Crystal record: FrKAg2Te2 (P-3m1)

The starting structure is a guess, made by putting other elements into another crystal's structure, with its cell estimated from like compounds, by learned potentials and a fit to DFT's volumes.

We optimised the atoms and lattice with plane-wave HSE06 in our DFT code, keeping the symmetry. We then ran LDA+SOC (VASP) on the result. For comparison we relaxed it with r2SCAN (our DFT code) and r2SCAN+SOC (our DFT code).

Computing times, on virtual CPUs of a shared AMD EPYC server
Method | k-points | One run
HSE06 (our DFT code) | 6×6×3 | 47 s on 4 CPUs
HSE06 (VASP) | 3×3×2 | not given
r2SCAN (our DFT code) | 6×6×3 | 38 s on 1 CPU
LDA+SOC (VASP) | 6×6×3 | not given
MVS (VASP) | 6×6×3 | not given
r2SCAN+SOC (our DFT code) | 6×6×3 | 68 s on 1 CPU
r2SCANh (VASP) | 3×3×2 | not given
One run is the wall time to compute the 6-atom cell from scratch, at fixed geometry with those k-points, plus any analysis of its bands, orbitals and charges, which differs between methods. Semilocal runs correct the energies, forces and stresses of HSE06 (VASP) and r2SCANh (VASP) for a coarse k-mesh, and a single run's time leaves them out.

Property | HSE06 | r2SCAN | r2SCAN+SOC | LDA+SOC
Band gap (eV) | 1.21 | 0.84 | 0.69 | 0.05
Formation energy (eV/atom) | −0.754 | −0.755 | −0.752 | n/a
Volume per atom (Å³) | 35.93 | 35.39 | 35.33 | n/a
Harmonic-mean electron mass (m_e) | n/a | 0.104 | 0.099 | n/a
Harmonic-mean hole mass (m_e) | n/a | 0.18 | 0.14 | n/a
Highest TO phonon at Γ (cm⁻¹) | 129 | 130 | n/a | n/a

In HSE06 the gap is direct; the valence edge is mainly Te p and Ag d; the conduction edge is mainly Te s and Ag s. MVS in the program VASP disagrees on the band gap, giving 1.62 eV.

At 0 K, HSE06 finds no imaginary vibration at the zone centre.

The crystal is trigonal (P-3m1). Its primitive cell in JSON:
{"lattice_angstrom": [[4.8373, 0.0, 0.0], [-2.4186, 4.1892, 0.0], [0.0, 0.0, 10.6376]], "species": ["K", "Ag", "Ag", "Te", "Te", "Fr"], "fractional": [[0.0, 0.0, 0.5], [0.3333, 0.6667, 0.2754], [0.6667, 0.3333, 0.7246], [0.3333, 0.6667, 0.7279], [0.6667, 0.3333, 0.2721], [0.0, 0.0, 0.0]]}